Relaxed structures from a DFT study of the reaction Cl* + SiMe3* → SiMe3Cl (ligand's removal by a reducing agent's fragment; following SiMe3Cl → SiMe3* + Cl*; the grafted Si is bonded to one Ir of the surface) on bare Ir(111)

They can include metastable forms and reference structures, such as a clean host or a free molecule. Learned potentials proposed many of the starting structures, and made any amorphous part.

A slab (C3ClH9Ir64Si), relaxed in r2SCAN+rVV10 with the first 32 atoms held:
78
Lattice="10.8437 0 0 -5.4218 9.3909 0 0 0 22.5" pbc="T T F"
Ir 0 1.565 6
Ir 2.711 1.565 6
Ir 5.422 1.565 6
Ir 8.133 1.565 6
Ir -1.355 3.913 6
Ir 1.355 3.913 6
Ir 4.066 3.913 6
Ir 6.777 3.913 6
Ir -2.711 6.261 6
Ir 0 6.261 6
Ir 2.711 6.261 6
Ir 5.422 6.261 6
Ir -4.066 8.608 6
Ir -1.355 8.608 6
Ir 1.355 8.608 6
Ir 4.066 8.608 6
Ir 1.355 0.783 8.213
Ir 4.066 0.783 8.213
Ir 6.777 0.783 8.213
Ir 9.488 0.783 8.213
Ir 0 3.13 8.213
Ir 2.711 3.13 8.213
Ir 5.422 3.13 8.213
Ir 8.133 3.13 8.213
Ir -1.356 5.478 8.213
Ir 1.355 5.478 8.213
Ir 4.066 5.478 8.213
Ir 6.777 5.478 8.213
Ir -2.711 7.826 8.213
Ir 0 7.826 8.213
Ir 2.711 7.826 8.213
Ir 5.422 7.826 8.213
Ir 2.707 0.022 10.425
Ir 8.129 0.002 10.384
Ir 1.354 2.35 10.389
Ir 4.065 2.349 10.389
Ir 6.778 2.355 10.39
Ir 9.483 2.355 10.392
Ir -2.714 4.706 10.389
Ir 0.014 4.687 10.424
Ir 2.709 4.696 10.39
Ir 5.4 4.688 10.424
Ir -4.06 7.039 10.391
Ir -1.366 7.04 10.389
Ir 1.346 7.044 10.392
Ir 4.07 7.045 10.391
Ir -0.006 9.387 10.39
Ir 5.422 9.387 10.391
Ir -0.033 1.547 12.56
Ir 2.712 1.52 12.594
Ir 5.455 1.546 12.563
Ir 8.133 1.562 12.568
Ir -1.363 3.908 12.566
Ir 1.317 3.935 12.59
Ir 4.106 3.935 12.594
Ir 6.784 3.906 12.565
Ir 0 6.269 12.566
Ir 2.711 6.298 12.561
Ir 5.421 6.27 12.566
Ir -4.075 8.605 12.566
Ir -1.346 8.606 12.565
Ir 1.358 8.609 12.568
Ir 4.065 8.609 12.568
Ir -2.71 6.26 12.68
Cl 2.712 3.129 14.492
Si -2.714 6.266 15.094
H -1.85 3.945 15.483
H 7.228 3.96 15.484
H -0.266 6.639 15.482
H 5.686 6.677 15.479
H -4.265 8.2 15.471
H -1.134 8.176 15.472
C 8.116 4.52 15.794
C -1.195 7.13 15.79
C 6.622 7.153 15.788
H 8.117 4.573 16.889
H -1.241 7.112 16.885
H 6.667 7.133 16.883

A slab (C3ClH9Ir64Si), relaxed in r2SCAN+rVV10 with the first 32 atoms held:
78
Lattice="10.8437 0 0 -5.4218 9.3909 0 0 0 22.5" pbc="T T F"
Ir 0 1.565 6
Ir 2.711 1.565 6
Ir 5.422 1.565 6
Ir 8.133 1.565 6
Ir -1.355 3.913 6
Ir 1.355 3.913 6
Ir 4.066 3.913 6
Ir 6.777 3.913 6
Ir -2.711 6.261 6
Ir 0 6.261 6
Ir 2.711 6.261 6
Ir 5.422 6.261 6
Ir -4.066 8.608 6
Ir -1.355 8.608 6
Ir 1.355 8.608 6
Ir 4.066 8.608 6
Ir 1.355 0.783 8.213
Ir 4.066 0.783 8.213
Ir 6.777 0.783 8.213
Ir 9.488 0.783 8.213
Ir 0 3.13 8.213
Ir 2.711 3.13 8.213
Ir 5.422 3.13 8.213
Ir 8.133 3.13 8.213
Ir -1.356 5.478 8.213
Ir 1.355 5.478 8.213
Ir 4.066 5.478 8.213
Ir 6.777 5.478 8.213
Ir -2.711 7.826 8.213
Ir 0 7.826 8.213
Ir 2.711 7.826 8.213
Ir 5.422 7.826 8.213
Ir 2.708 0.022 10.425
Ir 8.129 0.002 10.384
Ir 1.354 2.35 10.388
Ir 4.065 2.348 10.388
Ir -1.36 2.355 10.392
Ir 6.778 2.355 10.39
Ir -2.715 4.706 10.39
Ir 0.014 4.687 10.424
Ir 2.709 4.696 10.389
Ir 5.4 4.688 10.425
Ir -4.059 7.04 10.392
Ir -1.366 7.04 10.389
Ir 1.346 7.044 10.392
Ir 4.07 7.045 10.39
Ir -0.006 9.387 10.39
Ir 5.422 9.386 10.391
Ir -0.032 1.547 12.56
Ir 2.711 1.521 12.593
Ir 5.455 1.547 12.562
Ir 8.133 1.561 12.567
Ir -1.363 3.907 12.567
Ir 1.318 3.935 12.589
Ir 4.105 3.934 12.593
Ir 6.784 3.907 12.565
Ir 0 6.269 12.566
Ir 2.711 6.298 12.56
Ir 5.421 6.27 12.567
Ir -4.075 8.605 12.567
Ir -1.346 8.606 12.565
Ir 1.358 8.609 12.568
Ir 4.065 8.609 12.567
Ir -2.709 6.26 12.68
Cl 2.712 3.129 14.494
Si -2.699 6.262 15.096
H 7.339 3.926 15.512
H -1.741 3.97 15.451
H 5.681 6.582 15.459
H -0.272 6.736 15.504
H -4.316 8.129 15.519
H -1.196 8.239 15.454
C 8.216 4.516 15.792
C 6.599 7.074 15.798
C -1.221 7.197 15.79
H -2.588 4.568 16.887
H 6.629 7.012 16.892
H -1.281 7.198 16.885

A slab (C3ClH9Ir64Si), relaxed in r2SCAN+rVV10 with the first 32 atoms held:
78
Lattice="10.8437 0 0 -5.4218 9.3909 0 0 0 22.5" pbc="T T F"
Ir 0 1.565 6
Ir 2.711 1.565 6
Ir 5.422 1.565 6
Ir 8.133 1.565 6
Ir -1.355 3.913 6
Ir 1.355 3.913 6
Ir 4.066 3.913 6
Ir 6.777 3.913 6
Ir -2.711 6.261 6
Ir 0 6.261 6
Ir 2.711 6.261 6
Ir 5.422 6.261 6
Ir -4.066 8.608 6
Ir -1.355 8.608 6
Ir 1.355 8.608 6
Ir 4.066 8.608 6
Ir 1.355 0.783 8.213
Ir 4.066 0.783 8.213
Ir 6.777 0.783 8.213
Ir 9.488 0.783 8.213
Ir 0 3.13 8.213
Ir 2.711 3.13 8.213
Ir 5.422 3.13 8.213
Ir 8.133 3.13 8.213
Ir -1.356 5.478 8.213
Ir 1.355 5.478 8.213
Ir 4.066 5.478 8.213
Ir 6.777 5.478 8.213
Ir -2.711 7.826 8.213
Ir 0 7.826 8.213
Ir 2.711 7.826 8.213
Ir 5.422 7.826 8.213
Ir -0.004 0.023 10.422
Ir 5.418 0.002 10.387
Ir -1.357 2.35 10.389
Ir 1.354 2.348 10.388
Ir 4.067 2.355 10.391
Ir 6.772 2.355 10.391
Ir -2.697 4.687 10.422
Ir -0.003 4.696 10.388
Ir 2.689 4.687 10.422
Ir 5.419 4.707 10.389
Ir -1.365 7.044 10.392
Ir 1.36 7.045 10.391
Ir 4.073 7.039 10.392
Ir 6.766 7.041 10.389
Ir -2.717 9.387 10.391
Ir 2.712 9.386 10.391
Ir 0.001 1.522 12.591
Ir 2.744 1.546 12.563
Ir 8.1 1.547 12.561
Ir 5.422 1.563 12.57
Ir -1.393 3.935 12.587
Ir 1.394 3.934 12.59
Ir 4.075 3.905 12.564
Ir 6.768 3.907 12.565
Ir -2.711 6.271 12.565
Ir 0 6.298 12.561
Ir 2.709 6.272 12.565
Ir -4.055 8.604 12.564
Ir -1.353 8.609 12.57
Ir 1.354 8.609 12.57
Ir 4.055 8.603 12.565
Ir 5.423 6.26 12.686
Cl 0.004 3.129 14.491
Si 5.417 6.261 15.098
H 3.908 4.293 15.464
H 7.031 4.386 15.5
H 2.986 5.799 15.494
H -2.969 5.937 15.463
H -4.612 8.597 15.496
H 4.467 8.553 15.459
C 3.932 5.337 15.793
C 6.958 5.438 15.795
C 5.357 8.009 15.791
H 3.984 5.346 16.888
H 6.926 5.482 16.89
H 5.334 7.959 16.886

A slab (C3ClH9Ir64Si), relaxed in r2SCAN+rVV10 with the first 32 atoms held:
78
Lattice="10.8437 0 0 -5.4218 9.3909 0 0 0 22.5" pbc="T T F"
Ir 0 1.565 6
Ir 2.711 1.565 6
Ir 5.422 1.565 6
Ir 8.133 1.565 6
Ir -1.356 3.913 6
Ir 1.356 3.913 6
Ir 4.066 3.913 6
Ir 6.777 3.913 6
Ir -2.711 6.261 6
Ir 0 6.261 6
Ir 2.711 6.261 6
Ir 5.422 6.261 6
Ir -4.066 8.608 6
Ir -1.356 8.608 6
Ir 1.356 8.608 6
Ir 4.066 8.608 6
Ir 1.356 0.783 8.214
Ir 4.066 0.783 8.214
Ir 6.777 0.783 8.214
Ir 9.488 0.783 8.214
Ir 0 3.13 8.214
Ir 2.711 3.13 8.214
Ir 5.422 3.13 8.214
Ir 8.133 3.13 8.214
Ir -1.356 5.478 8.214
Ir 1.356 5.478 8.214
Ir 4.066 5.478 8.214
Ir 6.777 5.478 8.214
Ir -2.711 7.826 8.214
Ir 0 7.826 8.214
Ir 2.711 7.826 8.214
Ir 5.422 7.826 8.214
Ir 0 0.005 10.382
Ir 2.708 0.009 10.395
Ir 5.414 0.004 10.387
Ir 8.131 0.002 10.384
Ir 1.362 2.344 10.394
Ir 4.057 2.345 10.395
Ir 6.767 2.349 10.391
Ir -1.352 2.374 10.429
Ir -2.711 4.698 10.389
Ir 0.003 4.691 10.393
Ir 2.709 4.691 10.385
Ir 5.415 4.692 10.393
Ir -4.046 7.039 10.428
Ir -1.36 7.049 10.394
Ir 1.328 7.032 10.422
Ir 4.064 7.044 10.383
Ir -0.002 1.554 12.565
Ir 5.43 1.564 12.567
Ir 8.127 1.552 12.568
Ir -1.357 3.867 12.596
Ir 1.386 3.902 12.56
Ir 4.07 3.922 12.567
Ir 6.75 3.897 12.563
Ir -2.753 6.281 12.591
Ir 0.043 6.283 12.594
Ir 2.725 6.266 12.564
Ir 5.408 6.265 12.569
Ir -4.08 8.612 12.565
Ir -1.35 8.637 12.56
Ir 1.368 8.618 12.564
Ir 4.064 8.607 12.562
Ir 2.709 1.563 12.694
Cl -1.344 5.476 14.498
Si 2.707 1.544 15.105
H 0.226 1.388 15.444
H -1.358 8.854 15.425
H 5.093 0.894 15.525
H 3.816 3.76 15.461
H 2.06 3.924 15.54
H -4.456 9.178 15.517
C 4.11 0.495 15.791
C 1.105 0.836 15.793
C 2.898 3.276 15.811
H 4.038 0.465 16.884
H 1.127 0.9 16.887
H 2.944 3.219 16.905

A slab (C3ClH9Ir64Si), relaxed in r2SCAN+rVV10 with the first 32 atoms held:
78
Lattice="10.8437 0 0 -5.4218 9.3909 0 0 0 25" pbc="T T F"
Ir 0 1.565 6
Ir 2.711 1.565 6
Ir 5.422 1.565 6
Ir 8.133 1.565 6
Ir -1.356 3.913 6
Ir 1.356 3.913 6
Ir 4.066 3.913 6
Ir 6.777 3.913 6
Ir -2.711 6.261 6
Ir 0 6.261 6
Ir 2.711 6.261 6
Ir 5.422 6.261 6
Ir -4.066 8.608 6
Ir -1.356 8.608 6
Ir 1.356 8.608 6
Ir 4.066 8.608 6
Ir 1.356 0.783 8.214
Ir 4.066 0.783 8.214
Ir 6.777 0.783 8.214
Ir 9.488 0.783 8.214
Ir 0 3.13 8.214
Ir 2.711 3.13 8.214
Ir 5.422 3.13 8.214
Ir 8.133 3.13 8.214
Ir -1.356 5.478 8.214
Ir 1.356 5.478 8.214
Ir 4.066 5.478 8.214
Ir 6.777 5.478 8.214
Ir -2.711 7.826 8.214
Ir 0 7.826 8.214
Ir 2.711 7.826 8.214
Ir 5.422 7.826 8.214
Ir 0 0.005 10.382
Ir 2.709 0.009 10.395
Ir 5.414 0.004 10.387
Ir 8.13 0.002 10.384
Ir 1.362 2.344 10.394
Ir 4.057 2.345 10.395
Ir 6.767 2.349 10.391
Ir -1.352 2.374 10.429
Ir -2.711 4.698 10.389
Ir 0.003 4.691 10.392
Ir 2.709 4.691 10.386
Ir 5.416 4.691 10.393
Ir -4.046 7.039 10.428
Ir -1.36 7.049 10.394
Ir 1.329 7.032 10.422
Ir 4.064 7.045 10.383
Ir -0.001 1.554 12.565
Ir 5.431 1.564 12.568
Ir 8.127 1.552 12.568
Ir -1.357 3.866 12.595
Ir 1.386 3.902 12.561
Ir 4.07 3.921 12.567
Ir 6.75 3.897 12.563
Ir -2.753 6.281 12.592
Ir 0.043 6.283 12.593
Ir 2.725 6.266 12.564
Ir 5.408 6.264 12.569
Ir -4.08 8.612 12.565
Ir -1.35 8.637 12.56
Ir 1.368 8.617 12.564
Ir 4.064 8.607 12.562
Ir 2.71 1.563 12.695
Cl -1.347 5.479 14.498
Si 2.711 1.549 15.105
H 0.233 1.379 15.448
H -1.337 8.871 15.432
H 5.103 0.919 15.522
H 3.809 3.772 15.469
H 2.051 3.928 15.528
H -4.441 9.172 15.511
C 4.124 0.514 15.792
C 1.115 0.83 15.794
C 2.89 3.284 15.81
H 4.055 0.489 16.886
H 1.139 0.887 16.889
H 2.923 3.228 16.904
